Relaxed structures: amorphous Ge64Ga25Zn11 oxide

A learned potential made each cell by melting and quenching, and DFT then relaxed it at 0 K.

A cell of the glass, with its volume free (Ga10Ge23O65Zn4), relaxed in r2SCAN+rVV10:
102
Lattice="11.0514 0 0 0 11.0514 0 0 0 11.0514" pbc="T T T"
O 2.658 2.39 0.013
O 2.041 5.528 0.209
O 9.628 6.889 0.198
O 9.296 10.458 0.392
O 4.606 6.751 0.821
O 0.588 0.685 0.887
O 6.836 8.791 1.006
O 9.839 2.823 1.224
O 4.183 9.494 1.228
O 5.251 1.913 1.382
Ge 3.267 5.809 1.436
O 0.692 7.92 1.446
Ga 9.8 1.031 1.481
Ge 3.659 2.552 1.504
O 8.114 5.037 1.57
Ge 5.266 8.185 1.65
Ge 8.047 9.787 1.749
Ga 10.132 7.107 2.015
O 7.949 0.523 2.086
O 3.636 4.208 2.055
Ge 9.551 4.224 2.199
O 10.859 5.363 2.239
O 9.454 8.947 2.439
Zn 1.416 0.204 2.559
O 2.971 1.472 2.754
O 2.791 6.786 2.812
Ge 1.637 8.156 2.915
O 10.634 0.797 3.195
O 2.177 9.732 3.228
O 5.528 7.76 3.329
O 7.075 2.429 3.603
O 7.433 9.722 3.568
Ge 7.132 0.673 3.783
O 9.288 7.022 3.795
O 9.234 4.126 3.975
O 5.416 0.32 4.162
Ge 3.949 1.286 4.289
O 6.273 4.839 4.335
Ge 8.84 8.736 4.253
O 0.877 7.522 4.388
Ge 7.59 3.776 4.631
Ge 10.046 0.383 4.781
Ge 4.768 7.353 4.839
O 3.89 2.886 4.858
Zn 1.979 5.983 4.932
O 10.31 9.693 4.938
O 3.859 5.837 4.978
O 8.341 0.548 5.089
Ga 9.888 5.8 5.062
O 2.828 0.359 5.285
Ga 4.855 4.319 5.349
O 3.528 8.517 5.303
O 0.449 4.953 5.502
O 8.257 5.562 5.948
O 8.262 8.477 5.885
O 10.734 1.491 5.96
Zn 0.34 8.396 6.08
O 8.021 2.983 6.156
O 5.834 7.267 6.18
Ge 3.123 9.95 6.184
Ge 7.534 7.037 6.558
Ge 9.592 2.591 6.714
O 10.392 6.893 6.811
O 5.459 4.17 7.05
O 2.001 6.339 7.101
O 1.623 9.529 7.074
Ge 0.401 5.546 7.32
O 10.445 3.94 7.48
O 4.276 10.282 7.466
O 6.587 0.971 7.685
O 3.894 2.063 7.983
Ge 4.921 0.683 8.179
O 7.536 7.246 8.288
O 9.235 1.997 8.364
Ge 4.59 3.689 8.443
Ga 3.089 6.474 8.587
O 4.856 6.208 8.696
O 8.611 10.323 8.735
Ge 7.915 0.888 8.822
O 3.013 4.483 8.789
Ga 1.536 9.405 8.966
O 0.425 5.301 9.205
O 0.202 0.136 9.309
Ga 10.124 3.656 9.324
Ge 6.095 7.259 9.308
O 10.917 8.656 9.509
O 2.351 7.838 9.584
O 5.381 8.814 9.584
O 0.612 2.691 9.831
Ge 9.946 10.066 9.836
O 5.094 0.457 9.942
O 5.437 3.483 9.939
O 8.637 4.444 9.87
O 2.529 10.692 10.004
Ga 1.846 4.066 10.14
Ge 1.345 1.068 10.416
O 7.674 1.438 10.447
Ga 4.263 9.903 10.515
Zn 0.59 7.007 10.565
O 6.8 6.491 10.716
Ga 5.983 1.976 10.792
Ge 8.309 5.723 10.991

A cell of the glass, with its volume free (Ga8Ge23O62Zn4), relaxed in r2SCAN+rVV10:
97
Lattice="10.9792 0 0 0 10.9792 0 0 0 10.9792" pbc="T T T"
O 6.989 6.893 0.158
O 10.787 6.847 0.488
Ga 0.748 0.022 0.727
O 0.955 2.068 0.823
O 2.66 10.968 1.005
O 6.942 3.964 1.119
O 3.521 8.022 1.086
O 10.285 4.596 1.343
O 8.67 8.815 1.268
Ga 2.65 3.269 1.445
O 3.828 4.9 1.624
Ge 7.483 7.614 1.713
Ge 10.874 3.045 1.86
Ge 10.882 6.146 2.173
O 10.855 10.485 2.23
O 9.553 1.988 2.267
O 3.86 2.21 2.26
Ge 3.382 0.569 2.501
O 1.681 6.304 2.464
O 8.184 6.175 2.572
Ge 2.798 7.653 2.623
Ge 9.774 9.213 2.629
Ge 7.279 4.639 2.657
O 1.344 3.565 2.804
O 6.334 8.233 2.827
O 4.824 10.719 3
O 10.396 7.626 3.081
Ge 4.247 5.278 3.318
O 2.297 9.146 3.317
O 7.157 1.167 3.523
Ge 8.613 2.089 3.735
O 5.867 4.838 3.666
O 4.01 6.966 3.68
O 2.288 0.68 3.942
O 8.264 3.822 3.87
O 10.751 5.243 3.877
O 8.741 9.607 3.994
Ge 5.689 0.62 4.267
O 3.178 4.387 4.371
Ga 7.206 8.715 4.378
Ge 1.353 4.61 4.557
Ge 2.012 10.086 4.752
Zn 9.149 5.944 4.886
O 9.625 1.572 5.032
Zn 3.087 2.399 5.112
O 0.367 9.851 5.209
O 6.097 10.056 5.232
O 4.788 1.636 5.293
O 7.425 7.098 5.345
O 1.301 3.053 5.433
O 1.475 5.728 6.011
O 3.207 10.003 6.034
O 10.134 7.292 6.177
Zn 10.585 2.901 6.306
Ga 9.023 0.601 6.517
O 9.824 4.686 6.456
Ge 10.514 9 6.539
Ge 4.836 9.64 6.523
O 4.991 7.919 6.614
O 5.714 5.145 6.711
Ge 6.311 6.756 6.688
O 8.952 9.797 6.761
O 7.786 1.892 6.971
Ge 0.016 5.912 6.972
O 10.559 1.241 7.433
O 5.366 10.676 7.793
O 3.678 3.389 7.924
O 0.581 8.994 7.883
Ga 5.227 4.29 8.229
O 7.147 6.996 8.195
Ge 7.85 2.198 8.681
O 0.197 6.077 8.698
O 0.834 3.166 8.807
Ge 10.768 1.753 9.113
Ge 2.536 2.861 9.113
O 6.663 3.407 9.123
O 7.693 0.563 9.326
O 2.377 1.144 9.305
Ge 6.156 10.747 9.379
O 9.317 2.687 9.491
Zn 10.714 9.391 9.5
O 9.264 7.987 9.586
O 3.514 9.316 9.564
Ge 7.504 7.824 9.656
O 5.275 5.317 9.835
O 8.646 5.324 9.816
Ge 10.027 6.328 9.999
O 2.56 6.609 10.013
O 6.516 9.176 10.014
O 10.729 0.307 10.125
Ga 3.458 0.023 10.223
O 5.128 0.685 10.416
Ga 7.026 4.809 10.488
O 2.915 3.746 10.618
Ge 2.559 8.261 10.562
Ga 3.722 5.489 10.807
O 1.076 9.165 10.916

A cell of the glass, with its volume free (Ga8Ge23O62Zn4), relaxed in r2SCAN+rVV10:
97
Lattice="10.8394 0 0 0 10.8394 0 0 0 10.8394" pbc="T T T"
O 9.579 7.793 0.039
O 9.798 2.799 0.086
Ge 2.809 0.622 0.344
O 3.531 7.061 0.301
O 2.961 9.671 0.431
O 6.474 1.616 0.61
O 8.249 5.454 0.652
O 5.41 5.192 0.853
Zn 8.155 2.211 0.996
Ga 0.221 1.806 1.148
O 0.145 5.378 1.109
O 6.531 7.351 1.184
Ge 10.54 7.026 1.267
O 3.593 1.749 1.485
O 2.915 4.87 1.558
O 1.104 8.015 1.627
O 1.419 0.395 1.751
O 9.513 0.985 1.84
O 8.105 9.511 1.935
Ge 7.902 7.828 2.176
Zn 2.698 7.033 2.27
O 0.649 3.048 2.547
Ga 1.138 9.661 2.538
Ga 5.765 6.039 2.561
O 8.324 3.373 2.728
O 9.502 7.262 2.7
Ge 2.059 4.049 2.861
Ge 8.998 10.613 2.955
Ge 4.125 1.836 3.124
O 5.83 2.125 3.127
O 4.303 6.801 3.368
O 7.208 6.851 3.542
O 2.385 8.888 3.642
O 3.264 3.199 3.81
Ge 6.973 3.205 3.784
O 1.726 5.533 3.788
O 10.508 10.039 3.775
Zn 9.971 3.256 3.896
O 7.663 0.236 3.968
O 3.978 0.431 4.142
O 6.063 4.7 4.184
O 5.502 9.018 4.537
O 9.868 5.155 4.634
Ga 8.731 6.607 4.727
O 9.699 1.556 4.921
Ge 4.543 7.617 4.947
O 0.323 7.338 5.091
Ge 1.678 8.395 5.164
Ge 0.666 5.517 5.269
O 8.606 8.335 5.273
Ge 5.14 10.57 5.272
O 7.559 2.857 5.411
O 0.864 3.618 5.383
Ge 7.945 1.089 5.496
Ga 10.569 0.113 5.668
O 3.052 7.629 5.882
Ge 6.261 5.167 5.962
O 1.309 9.964 6.005
O 6.322 0.665 6.121
O 5.378 6.638 6.091
O 7.892 5.719 6.34
O 2.744 1.654 6.434
O 4.127 10.07 6.635
O 8.888 10.623 6.558
Ge 1.31 2.632 6.735
Ge 8.306 8.92 6.863
Ge 2.661 0.001 7.043
O 5.451 4.038 6.986
O 1.109 5.837 6.974
O 0.212 1.286 7.202
O 6.624 8.919 7.327
O 9.282 7.998 8.027
Zn 8.44 6.114 8.226
O 1.335 3.386 8.287
Ge 0.959 5.091 8.541
O 2.048 10.517 8.597
O 6.189 2.043 8.702
Ge 5.722 3.713 8.698
O 4.181 8.4 8.864
Ge 5.905 8.715 8.933
Ga 0.534 0.69 9.016
O 10.082 5.241 9.057
O 7.05 4.752 9.275
O 6.76 7.205 9.387
O 1.291 8.028 9.399
O 4.261 4.223 9.535
Ga 10.382 8.672 9.469
O 10.067 10.445 9.535
O 6.381 10.125 9.832
O 4.027 0.91 9.896
O 1.98 5.468 9.865
Ge 5.769 0.944 10.053
Ge 2.863 8.388 10.058
O 1.389 1.558 10.454
Ge 6.777 5.964 10.708
Ga 9.74 4.601 10.824
Ge 3.52 5.265 10.761

A cell of the glass, with its volume free (Ga10Ge23O65Zn4), relaxed in r2SCAN+rVV10:
102
Lattice="10.9928 0 0 0 10.9928 0 0 0 10.9928" pbc="T T T"
O 8.589 3.87 0.082
O 10.357 5.906 0.11
O 3.751 2.255 0.185
Ge 2.611 5.448 0.286
Zn 9.701 0.987 0.465
O 1.382 4.207 0.495
O 2.411 8.897 0.544
O 10.745 2.524 0.756
O 7.871 1.552 0.882
Ge 7.102 3.248 0.969
Ga 0.622 9.54 1.109
O 7.258 9.913 1.184
O 2.121 1.206 1.606
O 6.724 4.844 1.72
O 2.898 6.173 1.826
O 10.274 10.672 1.798
O 5.005 0.04 1.91
Ge 6.815 0.532 1.922
Ga 1.223 2.886 1.959
Ga 4.045 1.842 2.103
Ga 2.731 7.937 2.145
O 5.961 2.273 2.198
O 3.011 3.384 2.727
O 1.08 8.621 2.687
O 9.158 8.505 2.882
O 0.028 3.699 3.085
O 3.987 8.625 3.217
Ge 9.271 10.237 3.165
O 7.893 0.308 3.321
Ge 6.365 5.409 3.316
Ge 4.538 10.229 3.465
O 9.604 5.885 3.623
O 4.674 5.587 3.749
O 7.026 7.022 3.735
O 3.62 0.72 3.855
Ge 3.223 4.636 3.974
Ge 0.079 5.069 4.131
Ge 8.937 7.418 4.232
O 1.77 5.652 4.262
O 7.224 4.448 4.486
O 5.869 10.053 4.527
O 0.98 1.766 4.554
Zn 0.677 8.918 4.585
O 10.243 10.341 4.643
Ga 6.259 8.333 4.957
Ga 2.313 0.694 5.129
O 9.027 1.945 5.308
O 3.544 3.661 5.427
O 10.458 7.506 5.42
Ge 10.681 2.428 5.515
O 8.064 8.465 5.465
O 2.102 9.846 5.569
O 10.788 4.238 5.716
O 4.787 7.818 5.879
Ge 6.757 4.166 6.131
Zn 9.099 10.1 6.149
O 6.335 2.451 6.193
Ge 7.945 1.952 6.748
O 5.448 5.136 6.748
O 7.835 0.164 7.033
O 2.811 0.965 6.952
O 8.256 3.957 7.061
Ge 3.5 4.145 7.136
O 10.874 1.866 7.189
Ge 4.696 6.749 7.211
Ga 9.829 7.534 7.185
O 3.18 5.879 7.445
Ga 2.52 10.026 7.371
O 1.836 3.544 7.479
O 8.235 6.792 7.564
Zn 0.218 4.636 7.656
O 9.992 9.266 7.795
Ge 1.488 1.767 7.924
O 0.047 6.546 8.219
O 1.048 10.796 8.225
O 4.353 3.151 8.337
O 5.595 7.407 8.533
O 3.18 8.752 8.489
O 7.983 2.067 8.592
Ga 7.774 0.256 8.911
Ge 7.197 6.79 8.962
Ga 8.252 3.86 9.094
O 10.2 3.96 9.17
Ge 10.78 10.062 9.248
O 6.981 5.141 9.352
O 6.344 10.398 9.531
O 1.657 2.134 9.609
O 9.368 10.956 9.804
Ge 0.257 6.862 9.952
O 3.482 10.949 10.034
Ge 4.585 3.353 10.058
O 1.975 6.6 10.117
O 7.679 7.907 10.242
Ge 3.536 9.205 10.178
O 6.221 2.98 10.448
O 10.899 8.569 10.354
O 4.112 4.962 10.551
O 0.779 10.865 10.742
Ge 2.287 1.007 10.801
Ge 6.566 9.175 10.757
Ge 10.422 4.09 10.955
O 4.934 8.524 10.987

A cell of the glass, with its volume free (Ga8Ge23O62Zn4), relaxed in r2SCAN+rVV10:
97
Lattice="10.8876 0 0 0 10.8876 0 0 0 10.8876" pbc="T T T"
Ga 4.005 8.257 0.045
Ge 10.473 8.504 0.163
O 2.584 7.149 0.276
O 2.149 1.174 0.419
O 8.212 2.363 0.651
Ge 10.842 5.22 0.792
O 3.613 9.906 0.753
O 6.257 9.774 1.022
Ge 7.944 10.221 1.047
O 8.987 8.839 1.052
O 0.758 9.374 1.11
O 6.433 4.391 1.217
O 9.166 4.978 1.166
Ga 5.267 5.716 1.236
O 0.656 3.39 1.331
Ge 2.079 10.485 1.268
O 4.702 1.599 1.44
Ge 7.992 3.772 1.636
O 5.002 7.587 1.571
Ge 2.369 6.677 1.944
O 0.812 5.933 2.145
O 3.696 5.492 2.234
O 7.852 0.269 2.513
Ge 5.738 8.894 2.468
O 10.33 1.548 2.562
O 2.047 0.151 2.919
Ga 4.021 2.334 2.954
O 2.337 8.032 3.082
Ge 0.706 2.649 3.239
O 7.189 8.311 3.225
O 2.415 3.075 3.339
O 8.116 3.073 3.288
O 5.071 3.759 3.545
Ge 9.134 0.761 3.593
O 4.587 9.531 3.641
O 8.037 5.68 3.673
O 10.675 3.956 3.999
O 10.084 10.185 3.99
Ga 4.092 5.144 4.161
Ge 0.832 10.798 4.184
O 5.048 1.362 4.277
Zn 6.475 2.752 4.37
Ge 7.211 6.998 4.393
Ga 8.882 4.315 4.59
O 2.415 5.912 4.584
O 5.458 6.631 4.603
O 0.78 1.534 4.806
Ge 1.857 7.648 4.755
Ge 5.08 10.642 4.892
O 0.171 7.147 5.055
O 1.583 9.507 5.115
O 8.384 1.239 5.153
Zn 0.757 4.999 5.271
O 6.678 10.057 5.313
O 7.366 3.78 5.805
O 8.145 7.57 5.812
O 4.208 4.784 6.1
O 9.66 5.128 6.089
Zn 4.492 6.804 6.285
Ge 9.727 6.879 6.254
O 2.915 7.897 6.305
Ge 7.609 0.182 6.394
O 4.162 10.637 6.446
Ga 2.564 9.688 6.683
O 6.381 1.495 6.973
O 1.329 4.816 7.131
Ge 2.972 4.279 7.25
O 3.038 2.51 7.3
Ge 7.158 3.154 7.393
O 8.936 10.515 7.401
O 1.449 10.806 7.533
O 5.818 6.89 7.744
O 10.295 7.21 7.838
O 6.375 10.062 7.914
Ga 5.104 0.533 8.141
Ge 2.054 1.366 8.246
O 6.075 4.067 8.435
O 8.306 2.531 8.523
O 3.522 5.304 8.596
Zn 0.38 5.801 8.646
Ge 6.139 8.448 8.628
Ge 5.228 5.523 8.842
Ge 8.795 9.741 8.966
O 3.491 0.658 9.136
O 0.849 2.141 9.219
O 7.778 8.303 9.235
O 4.58 8.78 9.29
O 10.392 9.44 9.55
O 5.652 1.486 9.756
Ga 7.468 1.865 10.024
O 0.737 4.617 10.148
O 8.137 0.029 10.241
O 3.242 3.201 10.41
O 5.418 6.297 10.359
Ge 4.012 1.601 10.737
Ge 1.474 2.965 10.689
O 10.616 6.82 10.699

A cell of the glass, with its volume free (Ga10Ge23O65Zn4), relaxed in r2SCAN+rVV10:
102
Lattice="11.2732 0 0 0 11.2732 0 0 0 11.2732" pbc="T T T"
O 8.212 4.821 0.016
O 10.1 7.64 0.03
O 5.984 0.918 0.363
O 0.227 1.261 0.638
Ge 1.659 2.241 0.647
O 2.269 7.919 0.585
O 5.515 3.762 0.749
O 3.112 1.249 0.785
O 11.249 5.335 0.841
O 4.518 9.395 1.307
O 9.799 10.141 1.254
Ga 7.159 4.28 1.369
Ge 0.122 10.943 1.402
Ge 9.761 8.429 1.581
Ge 2.86 9.026 1.77
O 1.678 3.499 1.882
O 1.737 10.357 1.88
Ga 6.384 1.396 2.051
O 8.266 7.743 2.122
O 7.672 2.682 2.182
Ge 0.269 4.446 2.368
O 11.167 8.091 2.592
O 6.72 5.427 2.709
Ga 5.646 9.638 2.698
O 10.22 3.46 2.778
O 6.966 11.016 2.754
O 11.009 0.191 3.1
O 5.069 2.02 3.18
O 2.888 8.204 3.327
O 2.249 1.431 3.622
Ga 8.865 2.697 3.632
O 0.651 5.55 3.663
O 4.381 10.55 3.833
Ge 3.892 0.987 3.889
Ge 8.036 7.907 3.908
O 6.337 8.455 3.857
Ge 11.125 7.071 4.045
Ge 0.931 0.45 4.298
Ge 6.554 4.877 4.315
O 8.877 9.463 4.276
Ge 7.916 10.933 4.342
O 8.805 1.119 4.462
O 9.439 6.873 4.489
O 7.92 3.86 4.824
Ge 2.31 8.793 4.863
O 7.043 6.471 5.069
O 1.77 10.428 5.131
O 5.179 4.297 5.201
O 0.921 7.792 5.243
O 0.255 1.43 5.563
O 6.796 10.766 5.648
O 4.266 1.011 5.67
Ga 5.037 10.438 5.718
O 3.855 8.853 5.819
Ga 5.139 2.614 6.089
O 6.826 2.237 6.593
O 9.672 3.834 6.621
Ge 7.996 3.495 6.777
Ge 6.81 6.653 6.78
O 5.02 6.706 7.07
Ge 11.036 1.367 7.214
O 0.166 5.95 7.159
O 9.279 1.153 7.279
O 7.606 8.078 7.309
O 4.044 3.269 7.389
O 7.105 5.028 7.397
O 2.294 8.006 7.527
Ge 4.061 8.287 7.622
O 5.125 9.803 7.577
Ga 4.466 5.008 7.779
O 0.586 2.809 7.875
Ga 10.794 4.395 7.905
Ge 1.51 6.539 8.029
O 0.332 0.028 8.219
O 2.667 5.205 8.21
Zn 2.44 3.033 8.52
O 6.705 0.535 8.73
Ge 8.264 1.302 8.736
O 8.095 3.073 8.734
O 9.764 9.193 8.813
Ge 8.273 8.284 8.971
Ge 5.84 10.335 9.149
O 4.424 8.088 9.32
O 5.376 5.027 9.447
O 8.456 6.617 9.448
Zn 7.359 4.806 9.515
Ge 10.536 10.659 9.478
O 10.741 4.823 9.691
O 1.296 6.747 9.793
O 7.033 9.224 9.825
O 4.146 2.595 9.946
O 4.352 10.962 9.871
O 9.303 0.558 9.967
O 1.6 3.173 10.406
Zn 3.412 7.144 10.541
Ge 4.482 4.179 10.735
Ga 1.18 4.99 10.693
O 0.383 10.158 10.74
Ga 9.673 5.86 10.842
Zn 0.655 8.257 10.846
Ge 4.437 1.105 10.908
O 3.137 5.263 11.082
